Relaxed structures from a DFT study of an ordered monolayer of the aminosilane C8H21NSi (O-H* + R-SiMe2(NMe2) → O-SiMe2R* + HNMe2, R = butyl) on hydroxylated α-Al2O3(0001), with 15.3 bridging OH per nm²

They can include metastable forms, forms that only their symmetry keeps from distorting, and reference structures, such as a clean host or a free molecule. Many lattices were held, and may come from another functional. Learned potentials proposed many of the starting structures, and made any amorphous part.

A slab (35 Al, 12 C, 43 H, 60 O and 2 Si atoms), relaxed in rev-vdW-DF2 with the first 25 atoms held:
152
Lattice="-9.881 7.7793 0 -2.6948 -7.7793 0 0 0 36" pbc="T T F"
Al -2.694 -7.779 1
Al -3.592 -3.111 1
Al -8.084 -1.556 1
Al -4.49 1.556 1
Al -8.982 3.112 1
O -5.887 -5.154 1.137
O -3.316 -4.77 1.137
O -7.807 -3.214 1.137
O -5.167 -2.522 1.137
O -2.294 -2.043 1.137
O -9.658 -0.966 1.137
O -6.786 -0.487 1.137
O -4.214 -0.102 1.137
O -1.574 0.59 1.137
O -11.277 1.069 1.137
O -8.705 1.453 1.137
O -6.065 2.146 1.137
O -10.557 3.702 1.137
O -7.684 4.181 1.137
O -9.604 6.121 1.137
Al -1.796 -5.186 2.002
Al -6.287 -3.63 2.002
Al -2.694 -0.518 2.002
Al -7.185 1.038 2.002
Al -8.084 5.705 2.002
Al -4.492 -5.705 2.301
Al -0.897 -2.592 2.299
Al -5.389 -1.037 2.298
Al -9.879 0.521 2.3
Al -6.287 3.63 2.302
O -2.913 -6.158 3.306
O -4.889 -4.116 3.296
O -2.075 -3.734 3.296
O -6.568 -2.18 3.288
O -3.81 -1.485 3.297
O -1.295 -0.99 3.298
O -11.059 -0.619 3.296
O -8.303 0.071 3.3
O -5.785 0.553 3.294
O -2.976 0.935 3.306
O -10.279 2.115 3.302
O -7.473 2.487 3.305
O -4.702 3.173 3.305
O -9.206 4.737 3.299
O -6.686 5.224 3.289
Al -3.59 -3.112 4.169
Al -8.079 -1.558 4.169
Al -12.569 0 4.179
Al -4.495 1.547 4.192
Al -8.986 3.117 4.192
Al -1.799 -5.185 4.645
Al -6.282 -3.641 4.639
Al -2.692 -0.511 4.642
Al -7.196 1.039 4.644
Al -8.084 5.71 4.635
O -3.322 -4.546 5.496
O -7.808 -2.99 5.479
O -4.98 -2.63 5.483
O -2.467 -2.146 5.488
O -9.466 -1.077 5.492
O -6.964 -0.596 5.49
O -4.2 0.127 5.527
O -1.409 0.488 5.545
O -11.448 0.973 5.519
O -8.729 1.673 5.534
O -5.871 2.025 5.488
O -3.364 2.506 5.543
O -10.374 3.58 5.529
O -7.879 4.076 5.487
O -9.614 6.353 5.486
Al -5.386 -1.038 6.416
Al -6.291 3.632 6.393
Al -10.766 5.193 6.425
Al -4.489 -5.692 6.484
Al -9.864 0.502 6.468
Al -3.603 -3.086 6.747
Al -2.708 -7.748 6.768
Al -8.101 -1.549 6.758
Al -4.502 1.579 6.81
Al -9.011 3.114 6.814
H -6.851 -4.005 7.641
O -2.057 -3.567 7.6
O -6.551 -2.035 7.601
O -4.005 -1.557 7.636
O -11.041 -0.467 7.576
O -7.419 2.648 7.553
O -4.921 3.151 7.624
O -3.088 -6.209 7.659
H -2.361 -5.542 7.663
O -4.739 -4.192 7.653
O -1.151 -1.093 7.678
H -3.23 -0.951 7.679
O -8.475 -0.027 7.673
O -5.674 0.446 7.665
H -7.714 0.602 7.682
O -9.38 4.679 7.678
O -6.563 5.126 7.651
H -8.59 5.274 7.68
O -3.043 1.192 7.904
O -10.038 2.009 7.901
H -4.41 -4.46 8.529
H -1.911 -3.316 8.526
H -6.389 -1.807 8.53
H -0.748 -1.408 8.508
H -10.841 -0.346 8.516
H -5.331 0.125 8.518
H -7.205 2.788 8.486
H -6.177 4.803 8.486
Si -3.061 1.166 9.586
Si -9.905 1.934 9.569
H -6.276 -3.579 9.678
H -5.292 2.273 9.84
H -7.448 1.394 9.937
H -2.035 -4.441 9.967
H -2.733 -1.32 9.96
H -3.293 -6.719 10.064
H -4.446 -0.929 10.117
H -9.798 -0.538 10.076
H -10.401 4.279 10.058
H -11.513 0.001 10.218
H -7.775 3.146 10.227
H -3.875 -5.063 10.295
C -3.432 -0.545 10.306
C -8.179 2.122 10.321
C -4.143 -6.124 10.414
C -10.461 0.297 10.362
C -4.349 2.301 10.406
C -10.891 3.336 10.374
H -7.081 -1.18 10.463
C -6.622 -4.019 10.63
H -5.921 4.618 10.565
C -7.723 -3.133 11.221
H -5.751 -3.982 11.312
C -7.282 -1.684 11.426
H -3.319 -0.447 11.401
H -4.563 1.836 11.391
H -8.271 1.936 11.405
H -4.282 -6.286 11.498
H -10.337 0.435 11.45
H -8.053 -1.089 11.939
C -10.994 3.295 11.905
H -2.892 -3.263 12.015
H -6.359 -1.632 12.027
H -1.386 -2.359 12.189
H -11.493 2.36 12.221
H -5.36 4.215 12.184
H -9.985 3.275 12.359
C -1.89 -3.299 12.483
C -2.03 -3.36 14.003
H -2.555 -4.278 14.313
H -2.596 -2.502 14.395
H -10.924 4.417 14.493

A slab (35 Al, 12 C, 43 H, 60 O and 2 Si atoms), relaxed in rev-vdW-DF2 with the first 25 atoms held:
152
Lattice="-9.881 7.7793 0 -2.6948 -7.7793 0 0 0 36" pbc="T T F"
Al -2.694 -7.779 1
Al -3.592 -3.111 1
Al -8.084 -1.556 1
Al -4.49 1.556 1
Al -8.982 3.112 1
O -5.887 -5.154 1.137
O -3.316 -4.77 1.137
O -7.807 -3.214 1.137
O -5.167 -2.522 1.137
O -2.294 -2.043 1.137
O -9.658 -0.966 1.137
O -6.786 -0.487 1.137
O -4.214 -0.102 1.137
O -1.574 0.59 1.137
O -11.277 1.069 1.137
O -8.705 1.453 1.137
O -6.065 2.146 1.137
O -10.557 3.702 1.137
O -7.684 4.181 1.137
O -9.604 6.121 1.137
Al -1.796 -5.186 2.002
Al -6.287 -3.63 2.002
Al -2.694 -0.518 2.002
Al -7.185 1.038 2.002
Al -8.084 5.705 2.002
Al -4.49 -5.702 2.301
Al -0.897 -2.594 2.303
Al -5.388 -1.036 2.299
Al -9.881 0.52 2.3
Al -6.289 3.63 2.302
O -2.915 -6.152 3.301
O -4.888 -4.109 3.303
O -2.083 -3.738 3.307
O -6.567 -2.178 3.295
O -3.815 -1.488 3.299
O -1.296 -1 3.29
O -11.061 -0.625 3.288
O -8.3 0.072 3.295
O -5.788 0.564 3.296
O -2.975 0.938 3.294
O -10.276 2.11 3.298
O -7.469 2.492 3.305
O -4.708 3.177 3.304
O -9.195 4.73 3.306
O -6.686 5.219 3.298
Al -3.595 -3.107 4.194
Al -8.083 -1.554 4.168
Al -12.572 -0.002 4.169
Al -4.486 1.555 4.174
Al -8.987 3.105 4.195
Al -1.805 -5.185 4.647
Al -6.291 -3.629 4.643
Al -2.695 -0.517 4.635
Al -7.185 1.046 4.64
Al -8.08 5.697 4.642
O -3.336 -4.549 5.542
O -7.811 -2.99 5.495
O -4.986 -2.644 5.525
O -2.486 -2.15 5.492
O -9.469 -1.063 5.477
O -6.963 -0.592 5.488
O -4.223 0.131 5.478
O -1.387 0.475 5.493
O -11.459 0.954 5.486
O -8.688 1.68 5.531
O -5.897 2.051 5.532
O -3.366 2.532 5.525
O -10.366 3.586 5.498
O -7.864 4.059 5.539
O -9.604 6.339 5.489
Al -0.902 -2.594 6.41
Al -5.379 -1.032 6.418
Al -9.88 0.517 6.425
Al -4.48 -5.722 6.468
Al -6.288 3.645 6.475
Al -8.095 -1.526 6.746
Al -3.627 -3.107 6.815
Al -0.016 0.004 6.756
Al -4.509 1.586 6.761
Al -8.991 3.133 6.814
O -2.043 -3.557 7.593
O -6.556 -2.026 7.61
O -11.047 -0.479 7.612
O -5.665 0.458 7.623
O -2.965 1.085 7.586
O -10.18 2 7.624
O -6.569 5.153 7.589
O -3.097 -6.252 7.655
H -2.338 -5.622 7.662
H -6.881 -3.992 7.689
O -3.995 -1.533 7.655
O -1.166 -1.099 7.662
H -3.217 -0.924 7.661
O -8.495 -0.004 7.672
H -7.717 0.601 7.678
O -4.909 3.114 7.682
O -9.409 4.692 7.668
H -8.642 5.315 7.672
O -4.661 -4.21 7.898
O -7.521 2.735 7.899
H -1.851 -3.342 8.518
H -6.395 -1.773 8.534
H -0.764 -1.412 8.492
H -10.891 -0.236 8.539
H -5.345 0.184 8.5
H -2.793 1.24 8.527
H -9.892 1.747 8.518
H -6.347 4.963 8.514
H -2.135 -4.947 9.563
Si -4.572 -4.29 9.571
Si -7.449 2.697 9.574
H -4.103 2.382 9.846
H -7.267 0.221 9.9
H -9.787 3.597 9.882
H -5.536 4.315 9.922
H -4.531 -1.808 9.988
H -0.751 0.447 10.14
H -7.127 5.075 10.235
C -2.855 -4.648 10.334
H -6.179 -2.461 10.291
H -11.586 0.58 10.337
H -5.677 0.984 10.264
C -6.768 1.105 10.329
H -2.842 1.193 10.329
C -3.118 2.263 10.321
C -5.098 -2.665 10.384
H -9.731 1.87 10.375
C -9.17 2.822 10.358
C -6.525 4.155 10.391
H -2.492 -3.683 10.746
C -2.662 -7.143 10.894
C -2.801 -5.72 11.446
H -5.921 -5.232 11.383
H -7.017 1.131 11.405
H -9.036 3.096 11.418
H -4.896 -2.745 11.467
H -9.719 6.331 11.556
C -6.292 3.994 11.904
H -7.64 -2.095 12.05
C -9.87 7.339 11.977
H -3.691 -5.669 12.1
H -1.935 -5.522 12.106
H -5.536 3.206 12.078
H -9.32 -1.722 12.448
H -7.212 3.646 12.409
H -0.952 -0.443 12.515
C -8.529 -2.486 12.576
H -11.77 -0.27 12.723
C -8.212 -2.664 14.061
H -7.404 -3.4 14.206
H -7.888 -1.719 14.523
H -6.397 4.753 14.617

A slab (35 Al, 12 C, 43 H, 60 O and 2 Si atoms), relaxed in rev-vdW-DF2 with the first 25 atoms held:
152
Lattice="-9.881 7.7793 0 -2.6948 -7.7793 0 0 0 36" pbc="T T F"
Al -2.694 -7.779 1
Al -3.592 -3.111 1
Al -8.084 -1.556 1
Al -4.49 1.556 1
Al -8.982 3.112 1
O -5.887 -5.154 1.137
O -3.316 -4.77 1.137
O -7.807 -3.214 1.137
O -5.167 -2.522 1.137
O -2.294 -2.043 1.137
O -9.658 -0.966 1.137
O -6.786 -0.487 1.137
O -4.214 -0.102 1.137
O -1.574 0.59 1.137
O -11.277 1.069 1.137
O -8.705 1.453 1.137
O -6.065 2.146 1.137
O -10.557 3.702 1.137
O -7.684 4.181 1.137
O -9.604 6.121 1.137
Al -1.796 -5.186 2.002
Al -6.287 -3.63 2.002
Al -2.694 -0.518 2.002
Al -7.185 1.038 2.002
Al -8.084 5.705 2.002
Al -4.493 -5.704 2.304
Al -0.9 -2.592 2.3
Al -5.387 -1.036 2.306
Al -9.88 0.519 2.296
Al -6.285 3.631 2.297
O -2.914 -6.151 3.294
O -4.885 -4.114 3.304
O -2.082 -3.732 3.304
O -6.564 -2.177 3.298
O -3.809 -1.489 3.319
O -1.301 -1.004 3.297
O -11.062 -0.621 3.29
O -8.297 0.064 3.297
O -5.783 0.557 3.304
O -2.984 0.928 3.306
O -10.278 2.118 3.292
O -7.461 2.489 3.29
O -4.71 3.179 3.301
O -9.202 4.734 3.293
O -6.685 5.225 3.288
Al -3.595 -3.115 4.204
Al -8.081 -1.562 4.171
Al -0.007 0.001 4.167
Al -4.489 1.56 4.198
Al -8.974 3.112 4.162
Al -1.796 -5.177 4.636
Al -6.282 -3.633 4.645
Al -7.18 1.034 4.636
Al -8.091 5.71 4.629
Al -2.705 -0.524 4.66
O -3.294 -4.546 5.537
O -7.811 -2.984 5.491
O -4.973 -2.646 5.515
O -2.468 -2.165 5.542
O -9.471 -1.076 5.486
O -6.957 -0.584 5.523
O -1.388 0.492 5.481
O -11.464 0.962 5.477
O -8.71 1.682 5.469
O -5.884 2.026 5.522
O -3.383 2.508 5.501
O -10.385 3.608 5.515
O -7.864 4.079 5.483
O -9.603 6.347 5.491
O -4.24 0.113 5.552
Al -4.496 -5.705 6.431
Al -9.886 0.521 6.393
Al -6.279 3.636 6.419
Al -5.386 -1.065 6.47
Al -10.761 5.202 6.469
Al -9 3.137 6.738
Al -2.708 -7.747 6.751
Al -3.572 -3.107 6.828
Al -8.111 -1.524 6.762
Al -4.532 1.555 6.824
O -4.766 -4.224 7.649
O -6.57 -2.012 7.616
O -1.174 -1.072 7.594
O -11.048 -0.471 7.602
O -8.514 0.026 7.64
H -7.779 0.685 7.634
O -2.948 1.09 7.605
O -10.166 2.006 7.581
O -7.463 2.648 7.592
O -3.098 -6.227 7.682
H -2.311 -5.632 7.685
H -6.802 -4.039 7.654
O -4.016 -1.561 7.677
H -3.273 -0.911 7.688
O -4.888 3.135 7.657
O -9.381 4.656 7.671
O -6.549 5.125 7.667
H -8.623 5.29 7.705
O -2.074 -3.489 7.888
O -5.621 0.491 7.893
H -4.479 -4.526 8.527
H -6.41 -1.8 8.549
H -0.931 -1.28 8.51
H -10.86 -0.252 8.528
H -2.748 1.212 8.545
H -9.846 1.723 8.454
H -7.327 2.926 8.511
H -6.152 4.828 8.506
Si -1.84 -3.497 9.55
Si -5.715 0.526 9.564
H -7.892 -0.762 9.693
H -4.225 -2.915 9.788
H -5.672 3.036 9.884
H -3.55 -0.684 9.962
H -11.21 1.829 10.018
H -9.711 2.842 9.981
H -9.714 5.799 10.002
H -7.324 2.386 10.245
H -3.785 -5.644 10.313
H -6.423 -2.747 10.334
C -0.879 -2.051 10.343
H -1.36 -1.059 10.293
C -6.238 2.192 10.305
C -10.774 2.809 10.267
C -3.52 -3.456 10.439
C -7.026 -0.626 10.364
C -4.064 0.18 10.401
H -3.397 1.057 10.369
H -5.222 -4.76 10.858
C -4.118 -4.791 10.94
C -6.648 -1.942 11.063
H -7.41 0.045 11.16
H -3.39 -2.791 11.314
H -8.637 -2.73 11.43
H -0.847 -2.308 11.417
H -6.013 2.134 11.384
H -10.805 2.914 11.364
H -4.234 -0.03 11.472
H -5.716 -1.809 11.642
C -7.746 -2.433 12.015
H -1.255 0.523 12.312
H -4.25 3.336 12.317
C -3.76 -5.083 12.402
H -2.662 -5.068 12.518
H -8.068 -1.584 12.646
C -4.305 -6.411 12.924
C -7.296 -3.585 12.911
H -2.712 1.352 12.903
H -4.141 -4.253 13.024
H -6.462 -3.271 13.561
H -5.417 3.841 13.56
H -3.989 -6.591 13.963

A slab (35 Al, 15 H and 60 O atoms), relaxed in rev-vdW-DF2 with the first 25 atoms held:
110
Lattice="-9.881 7.7793 0 -2.6948 -7.7793 0 0 0 36" pbc="T T F"
Al -2.694 -7.779 1
Al -3.592 -3.111 1
Al -8.084 -1.556 1
Al -4.49 1.556 1
Al -8.982 3.112 1
O -5.887 -5.154 1.137
O -3.316 -4.77 1.137
O -7.807 -3.214 1.137
O -5.167 -2.522 1.137
O -2.294 -2.043 1.137
O -9.658 -0.966 1.137
O -6.786 -0.487 1.137
O -4.214 -0.102 1.137
O -1.574 0.59 1.137
O -11.277 1.069 1.137
O -8.705 1.453 1.137
O -6.065 2.146 1.137
O -10.557 3.702 1.137
O -7.684 4.181 1.137
O -9.604 6.121 1.137
Al -1.796 -5.186 2.002
Al -6.287 -3.63 2.002
Al -2.694 -0.518 2.002
Al -7.185 1.038 2.002
Al -8.084 5.705 2.002
Al -4.491 -5.705 2.301
Al -0.897 -2.592 2.301
Al -5.389 -1.036 2.301
Al -9.88 0.519 2.302
Al -6.287 3.631 2.302
O -2.913 -6.156 3.301
O -4.89 -4.111 3.298
O -2.078 -3.733 3.298
O -6.569 -2.179 3.298
O -3.812 -1.489 3.299
O -1.296 -0.999 3.297
O -11.06 -0.622 3.297
O -8.302 0.066 3.3
O -5.788 0.557 3.298
O -2.976 0.934 3.299
O -10.279 2.113 3.298
O -7.468 2.49 3.297
O -4.71 3.177 3.299
O -9.201 4.735 3.3
O -6.685 5.224 3.298
Al -3.592 -3.112 4.18
Al -8.082 -1.558 4.181
Al -4.491 1.554 4.181
Al -8.981 3.111 4.181
Al -9.879 7.777 4.181
Al -1.798 -5.186 4.641
Al -6.289 -3.631 4.641
Al -2.696 -0.516 4.641
Al -7.189 1.038 4.64
Al -8.086 5.707 4.64
O -3.319 -4.548 5.504
O -7.809 -2.992 5.503
O -4.981 -2.63 5.506
O -2.478 -2.149 5.506
O -9.472 -1.076 5.506
O -6.969 -0.594 5.505
O -4.216 0.122 5.504
O -1.389 0.479 5.508
O -11.463 0.963 5.507
O -8.709 1.676 5.502
O -5.88 2.037 5.505
O -3.377 2.52 5.508
O -10.372 3.591 5.507
O -7.869 4.074 5.505
O -9.606 6.343 5.502
Al -4.488 -5.706 6.438
Al -5.387 -1.038 6.434
Al -9.877 0.518 6.435
Al -6.286 3.63 6.433
Al -10.775 5.186 6.435
Al -2.716 -7.758 6.781
Al -3.614 -3.089 6.779
Al -8.105 -1.535 6.778
Al -4.512 1.579 6.78
Al -9.006 3.131 6.781
O -2.068 -3.582 7.627
O -6.559 -2.028 7.625
O -11.048 -0.471 7.623
O -2.965 1.083 7.624
O -7.456 2.638 7.62
O -3.11 -6.23 7.693
H -2.347 -5.604 7.719
O -4.752 -4.221 7.673
H -6.838 -4.044 7.716
O -4.009 -1.559 7.69
O -1.154 -1.113 7.674
H -3.248 -0.93 7.715
O -8.499 -0.006 7.691
O -5.648 0.446 7.673
H -7.734 0.619 7.713
O -10.142 1.999 7.669
O -4.907 3.108 7.693
O -9.397 4.661 7.691
O -6.549 5.113 7.671
H -8.626 5.279 7.711
H -4.364 -4.51 8.518
H -1.891 -3.33 8.547
H -6.374 -1.788 8.546
H -0.748 -1.41 8.508
H -10.853 -0.246 8.545
H -5.254 0.149 8.512
H -2.78 1.322 8.546
H -9.758 1.713 8.516
H -7.256 2.852 8.544
H -6.159 4.817 8.512
